Relaxed structures: amorphous Al48Zr31La21 oxynitride with 13% N

A learned potential made each cell by melting and quenching, and DFT then relaxed it at 0 K.

A cell of the glass, with its volume free (Al18La8N8O51Zr12), relaxed in r2SCAN+rVV10:
97
Lattice="10.7864 0 0 0 10.7864 0 0 0 10.7864" pbc="T T T"
Al 4.273 4.442 0.032
O 4.82 8.736 0.144
N 3.511 6.05 0.506
Al 6.486 7.962 0.517
O 7.928 2.832 0.626
O 1.795 10.223 0.638
O 10.184 9.613 0.838
Al 8.466 10.055 0.895
O 0.249 4.837 1.066
Al 4.098 7.567 1.212
O 4.836 0.544 1.303
O 0.101 1.958 1.306
O 8.333 5.384 1.351
O 0.849 7.216 1.406
Zr 6.192 2.077 1.479
O 4.854 3.549 1.499
O 7.958 8.245 1.542
La 2.581 1.625 1.583
Zr 9.567 3.54 1.628
O 5.694 7.033 1.907
O 7.7 0.316 2.118
Zr 1.01 9.099 2.27
O 3.241 8.479 2.406
Zr 0.685 5.863 3.017
Zr 7.705 6.533 2.956
O 1.538 0.03 3.335
La 4.28 5.067 3.292
O 9.196 2.82 3.445
O 1.971 4.336 3.391
O 10.037 9.248 3.432
Al 6.719 0.157 3.529
O 6.033 1.761 3.546
N 9.601 5.806 3.776
Al 4.212 8.706 3.83
O 3.362 1.73 3.882
O 5.764 9.52 3.903
La 10.128 0.658 4.02
O 6.546 5.309 4.185
N 1.154 7.516 4.165
O 4.34 7.12 4.635
N 7.83 7.617 4.777
Al 2.72 0.32 4.891
Al 4.944 2.133 4.956
Zr 9.934 7.821 5.002
O 3.209 9.424 5.04
O 7.665 10.667 5.03
O 4.389 3.811 5.164
Al 6.921 9.046 5.246
La 8.348 4.047 5.317
La 2.018 3.211 5.478
O 1.267 0.863 5.819
Zr 2.46 7.461 5.757
O 4.045 1.042 6.087
O 6.519 2.181 6.092
O 2.168 5.448 6.067
Zr 5.909 6.412 6.086
O 10.251 9.469 6.216
Al 7.77 0.981 6.477
N 9.507 1.495 6.513
O 10.24 4.14 6.845
O 6.246 8.442 6.768
O 10.526 6.963 6.886
Al 0.037 0.2 6.961
N 7.158 5.282 7.101
O 4.271 6.272 7.321
O 1.902 8.401 7.359
Al 2.975 5.108 7.627
Al 9.761 2.757 7.837
O 3.106 3.287 7.773
O 7.286 0.116 7.896
Al 10.68 5.518 7.902
Al 0.059 8.461 7.962
La 4.994 1.826 8.078
Zr 7.225 9.009 8.519
O 8.149 2.954 8.636
O 9.058 8.488 8.615
N 0.452 10.258 8.59
N 1.477 4.963 8.719
Zr 7.323 5.057 9.033
O 4.787 10.43 8.958
O 0.168 2.401 9.059
O 9.367 5.445 9.148
Al 1.899 3 9.191
La 2.706 9.506 9.23
O 0.729 7.458 9.515
O 5.515 4.181 9.613
O 2.361 1.305 9.774
O 6.974 7.064 9.828
Al 7.897 1.814 9.926
Zr 0.246 0.499 10.331
O 6.231 1.376 10.262
O 8.945 0.544 10.377
Zr 1.608 5.771 10.602
O 7.027 9.631 10.566
Al 5.407 10.498 10.607
O 2.673 3.674 10.685
La 9.538 7.166 10.778

A cell of the glass, with its volume free (Al19La9N8O54Zr12), relaxed in r2SCAN+rVV10:
102
Lattice="10.9781 0 0 0 10.9781 0 0 0 10.9781" pbc="T T T"
O 6.303 2.256 0.065
Zr 4.318 1.609 0.292
La 9.943 1.984 0.426
O 3.976 3.587 0.379
La 6.811 7.692 0.602
O 3.099 8.825 0.907
O 9.054 9.094 0.911
Al 8.145 4.778 1.15
O 6.484 5.334 1.176
O 8.084 0.774 1.279
N 1.004 3.771 1.255
Zr 0.627 5.943 1.368
O 5.761 9.723 1.392
O 9.244 6.124 1.482
O 3.017 0.992 1.643
Al 7.078 2.146 1.777
Al 9.457 7.774 2.053
La 1.216 10.226 2.098
Al 4.312 9.078 2.155
O 0.173 1.348 2.284
N 8.327 3.379 2.307
La 4.286 5.339 2.251
Zr 7.438 10.327 2.486
N 5.83 1.352 2.835
O 2.151 6.01 2.797
O 0.054 7.606 2.761
O 7.964 8.239 2.86
O 4.72 7.628 3.069
Zr 1.054 2.866 3.2
O 3.278 3.28 3.389
Zr 3.925 1.164 3.498
O 3.631 10.064 3.481
O 10.873 4.65 3.653
O 8.573 0.09 4.034
O 0.172 10.091 4.146
Zr 8.988 3.879 4.163
O 6.278 9.761 4.26
O 1.938 1.258 4.368
O 10.473 2.434 4.734
O 5.319 4.668 4.74
La 1.12 6.336 4.746
O 8.122 5.573 4.851
Al 3.932 3.667 5.035
Zr 4.72 8.606 5.04
La 8.181 8.311 5.146
Zr 10.162 0.56 5.3
La 6.617 0.698 5.524
Al 1.099 9.324 5.462
O 7.93 2.705 5.577
N 4.209 1.924 5.742
O 2.622 4.639 5.74
Al 6.537 5.523 5.698
O 5.971 7.2 5.705
N 2.678 8.382 5.713
O 10.735 8.208 5.86
Al 2.346 1.082 6.097
O 1.037 10.799 6.374
O 8.548 10.666 6.547
O 5.334 9.808 6.748
O 1.734 2.327 7.203
Al 7.793 3.298 7.21
O 8.459 7.712 7.201
O 6.949 4.833 7.334
O 3.258 0.22 7.548
Al 2.654 4.715 7.484
Al 2.693 8.143 7.545
O 10.352 1.156 7.57
Al 10.262 8.117 7.568
O 9.448 3.615 7.813
Zr 4.262 1.938 7.907
O 2.7 6.431 7.913
O 6.53 2.237 8.036
Al 0.149 2.826 7.994
O 10.457 6.393 7.962
O 1.074 8.492 8.238
Al 9.139 10.971 8.189
O 4.033 3.934 8.258
O 1.229 4.422 8.478
Al 5.075 9.788 8.513
Al 7.881 8.223 8.745
La 1.338 0.131 8.871
N 9.535 9.295 8.88
O 3.648 8.733 9.004
Zr 9.144 5.29 9.124
Zr 1.003 6.542 9.318
O 6.505 9.126 9.262
O 5.234 0.487 9.386
O 8.44 0.883 9.498
Al 6.82 1.342 9.596
O 0.475 2.339 9.694
N 7.743 6.64 9.688
O 3.02 1.807 9.766
La 5.835 4.894 9.771
O 10.717 5.253 10.387
Zr 1.978 3.731 10.49
O 8.26 4.006 10.497
Al 3.402 7.644 10.606
Al 10.224 9.201 10.578
N 2.311 6.005 10.848
O 4.878 6.775 10.751
O 0.25 7.769 10.904
O 0.23 10.632 10.936

A cell of the glass, with its volume free (Al20La8N8O54Zr12), relaxed in r2SCAN+rVV10:
102
Lattice="10.9113 0 0 0 10.9113 0 0 0 10.9113" pbc="T T T"
Al 2.267 5.41 0.12
O 0.517 4.847 0.199
N 1.22 9.683 0.152
Al 10.316 9.97 0.336
La 4.544 3.12 0.442
Al 6.728 6.348 0.395
Zr 9.759 6.439 0.411
Al 2.131 0.286 0.632
Al 10.517 1.976 0.702
N 3.977 0.579 0.766
O 2.076 7.004 0.796
N 8.059 4.987 0.903
Zr 4.861 9.4 1.062
O 6.881 10.229 1.095
O 9.901 8.539 1.298
O 2.822 4.32 1.387
O 10.083 0.438 1.494
O 6.578 2.445 1.467
N 5.996 7.644 1.599
Zr 7.891 8.626 1.885
O 0.046 2.758 2.211
Al 7.236 3.965 2.165
N 10.561 6.292 2.401
O 1.971 0.473 2.466
Zr 0.865 4.694 2.517
La 1.293 8.354 2.512
O 3.578 8.913 2.533
Al 3.766 0.771 2.612
O 5.798 4.919 2.647
Al 6.087 6.624 3.082
La 7.298 0.877 3.201
O 5.171 10.703 3.152
O 7.802 6.897 3.446
Zr 0.17 0.993 3.475
O 8.294 9.725 3.536
O 3.781 2.269 3.573
O 8.026 3.319 3.602
O 2.266 5.843 3.752
O 0.137 9.904 3.794
O 10.785 4.476 4.311
Zr 9.664 6.311 4.3
La 4.213 4.545 4.399
O 5.075 7.103 4.43
Zr 4.433 9.216 4.466
Al 9.616 9.757 4.828
O 9.466 0.757 4.86
O 1.266 1.857 4.962
Al 3.031 1.672 5.095
Al 2.176 6.841 5.235
O 2.658 8.511 5.253
O 6.526 1.679 5.403
O 0.45 6.979 5.397
O 9.191 8.097 5.411
N 3.653 0.044 5.479
Zr 7.615 3.477 5.53
O 6.111 4.695 5.576
O 6.049 9.378 5.746
O 8.645 5.41 5.841
La 0.971 4.031 6.245
O 3.339 2.903 6.316
La 6.882 7.127 6.281
O 2.874 5.71 6.365
O 10.741 9.857 6.464
Zr 5.875 0.262 6.735
Zr 2.284 10.105 6.868
O 9.059 3.231 7.03
Zr 10.53 7.866 7.184
La 9.864 0.953 7.346
O 10.679 5.694 7.537
O 7.696 0.381 7.669
Al 9.009 4.959 7.679
O 4.035 9.918 7.834
O 1.453 0.773 7.935
Al 4.151 2.797 7.892
O 4.827 7.178 7.929
O 8.68 8.047 7.925
O 1.558 8.412 7.887
O 4.704 4.448 8.048
O 7.362 5.518 8.026
Al 3.61 5.88 7.991
O 5.318 1.546 8.165
O 0.65 3.386 8.511
Al 4.861 8.708 8.785
Al 6.138 4.787 8.971
Al 1.616 2.077 9.132
Al 0.415 5.132 9.206
O 6.433 9.38 9.191
N 2.295 5.779 9.255
O 3.223 2.647 9.366
Al 8.096 8.72 9.429
O 9.459 4.85 9.466
O 6.871 3.309 9.635
O 10.868 7.176 9.709
Zr 1.862 8.05 9.943
O 9.138 10.143 9.913
La 7.11 0.848 9.974
O 3.94 8.627 10.291
Al 8.386 3.831 10.421
O 5.488 5.47 10.449
O 9.16 2.269 10.577
O 1.105 1.566 10.747
N 8.033 7.508 10.775

A cell of the glass, with its volume free (Al20La8N8O54Zr12), relaxed in r2SCAN+rVV10:
102
Lattice="10.9819 0 0 0 10.9819 0 0 0 10.9819" pbc="T T T"
Al 1.637 2.936 0.056
O 4.69 6.645 0.133
O 1.939 6.826 0.081
N 1.418 10.249 0.068
Zr 0.545 8.279 0.408
Al 3.179 5.582 0.467
O 4.25 9.448 0.469
O 4.022 0.997 0.749
La 8.034 8.687 0.682
N 7.135 10.884 0.733
Al 6.216 6.061 0.767
O 2.975 3.769 0.882
Al 10.54 5 0.881
O 0.861 1.961 1.328
O 9.172 3.971 1.344
O 5.887 4.473 1.349
O 10.274 6.751 1.326
Zr 4.818 2.727 1.423
O 9.087 1.387 1.816
Zr 1.077 0.013 2.056
Al 4.151 9.758 2.227
O 3.285 5.819 2.279
O 6.292 7.009 2.259
O 0.225 9.139 2.291
N 0.434 4.706 2.502
Zr 7.519 0.441 2.713
Zr 10.339 2.75 2.717
O 6.302 2.185 2.791
O 8.471 9.499 2.914
O 2.814 10.75 2.868
Al 4.582 6.753 2.962
O 5.569 10.478 2.965
Al 10.502 6.193 3.111
O 3.799 2.924 3.328
O 4.166 8.368 3.294
Zr 2.291 4.307 3.384
La 7.172 4.558 3.426
O 10.705 0.578 3.591
O 8.904 6.119 3.87
O 1.027 2.747 4.116
O 8.907 3.026 4.109
Zr 10.194 9.084 4.193
O 5.159 5.83 4.316
O 0.311 7.261 4.266
La 6.54 8.693 4.373
La 4.693 1.082 4.616
O 7.059 0.033 4.876
O 2.097 5.272 5.183
Zr 0.635 1.229 5.321
O 8.679 8.572 5.414
O 0.501 10.025 5.409
O 2.511 0.664 5.646
Al 9.016 3.117 5.845
O 7.132 5.249 5.939
Al 1.191 6.743 5.947
Al 5.479 5.905 6.03
Zr 8.944 6.281 6.055
O 2.381 8.067 6.208
Al 2.06 9.851 6.281
N 9.899 4.59 6.408
O 10.074 1.767 6.479
O 7.547 2.435 6.466
N 5.656 7.698 6.628
O 10.679 7.332 6.702
Al 2.635 4.518 6.76
O 3.819 10.045 6.768
La 8.169 0.163 6.936
O 4.708 1.818 6.897
O 1.95 2.893 7.092
N 4.383 4.885 7.095
Al 3.97 8.328 7.113
O 1.559 5.704 7.614
Zr 3.07 1.11 7.714
O 1.413 10.72 7.803
La 6.2 3.227 8.013
O 9.803 9.768 8.046
N 8.424 7.108 8.204
Al 6.629 7.635 8.205
Al 10.046 8.023 8.177
La 10.865 3.597 8.252
Al 4.369 5.832 8.67
O 7.017 0.796 8.794
N 3.593 7.576 8.767
O 6.156 5.892 8.89
O 3.958 0.016 9.231
O 8.427 4.085 9.184
Al 1.953 6.639 9.162
Al 7.923 5.737 9.343
O 0.43 7.661 9.285
O 10.096 1.466 9.405
Zr 0.031 10.732 9.354
O 6.144 8.728 9.578
O 3.108 5.115 9.672
O 2.086 1.741 9.78
Al 4.52 8.219 10.234
Zr 5.776 0.237 10.281
O 5.868 2.367 10.523
Al 2.892 0.261 10.598
O 0.441 4.199 10.56
O 9.931 9.327 10.623
La 8.334 2.229 10.793
O 7.735 6.338 10.976

A cell of the glass, with its volume free (Al19La9N8O54Zr12), relaxed in r2SCAN+rVV10:
102
Lattice="10.9908 0 0 0 10.9908 0 0 0 10.9908" pbc="T T T"
Zr 8.537 6.999 0.382
N 8.108 0.472 0.694
Al 6.878 1.81 0.742
Zr 3.21 6.954 0.758
N 2.813 10.669 0.764
Zr 9.759 1.732 1.016
Al 4.573 0.018 1.207
La 2.045 3.126 1.236
O 5.744 9.586 1.282
N 1.803 5.482 1.376
O 10.354 9.885 1.4
O 7.874 3.094 1.53
O 10.285 6.742 1.537
O 5.365 1.691 1.681
O 10.673 3.482 1.745
La 5.882 4.659 1.699
O 4.89 6.754 1.962
Zr 1.4 9.924 1.992
Zr 8.337 9.915 1.989
N 2.026 8.058 2.146
N 7.716 7.836 2.226
Al 5.888 8.129 2.329
O 3.963 3.693 2.62
Zr 0.887 6.478 2.89
O 4.188 0.14 3.11
O 9.493 1.516 3.142
Zr 9.155 3.817 3.097
Al 4.322 1.953 3.232
O 7.588 5.043 3.424
O 2.358 2.133 3.617
O 7.064 10.587 3.686
O 5.281 8.625 3.909
O 10.358 5.261 4.011
O 1.091 10.529 3.954
Al 5.348 10.347 4.123
La 8.741 6.97 4.289
O 9.392 9.544 4.291
O 2.108 5.856 4.54
Zr 3.35 4.082 4.662
O 0.288 7.777 4.661
Al 1.616 1.032 4.765
Al 9.506 1.568 4.872
N 4.806 2.484 4.955
O 4.907 5.205 5.031
Al 0.064 9.487 5.021
O 8.95 3.226 5.082
Al 8.002 10.177 5.111
O 0.124 1.624 5.535
Al 1.451 6.992 5.752
La 4.756 7.285 5.755
O 5.137 10.858 5.819
O 8.454 0.64 5.938
La 6.73 3.986 6.037
O 7.139 6.47 6.025
O 2.677 8.111 6.205
O 7.082 9.157 6.242
O 2.497 0.838 6.286
Al 4.198 1.364 6.27
O 2.361 3.831 6.379
La 10.942 3.967 6.488
O 0.417 10.01 6.604
O 9.33 7.85 6.997
O 0.687 6.307 7.176
Al 7.638 7.692 7.178
Al 6.003 10.229 7.211
Al 0.83 0.548 7.425
Al 8.422 1.05 7.73
O 8.132 2.769 7.716
O 4.741 1.963 7.856
O 4.036 6.314 7.944
O 9.395 5.134 7.975
Al 10.171 6.733 8.014
O 0.854 2.314 8.058
O 4.843 9.418 8.189
O 10.019 0.553 8.253
O 6.404 4.75 8.31
N 7.001 0.113 8.453
La 2.696 8.546 8.46
La 3.104 3.799 8.636
O 6.846 7.743 8.721
O 1.625 10.7 8.912
Al 5.793 1.392 9.169
Zr 8.117 4.106 9.383
Zr 5.427 6.211 9.36
Al 0.115 2.504 9.632
O 10.223 7.452 9.662
La 10.045 9.973 9.858
O 0.952 4.087 9.972
Zr 6.104 9.419 10.045
O 9.419 2.664 10.099
O 3.005 2.163 10.23
O 6.542 2.651 10.19
O 1.868 7.105 10.161
Al 2.146 0.623 10.349
O 4.627 7.968 10.355
O 5.228 0.268 10.452
O 9.376 5.228 10.649
O 4.202 5.183 10.661
Zr 0.367 5.839 10.828
O 6.97 5.786 10.844
O 8.054 8.94 10.798
N 0.476 1.228 10.967
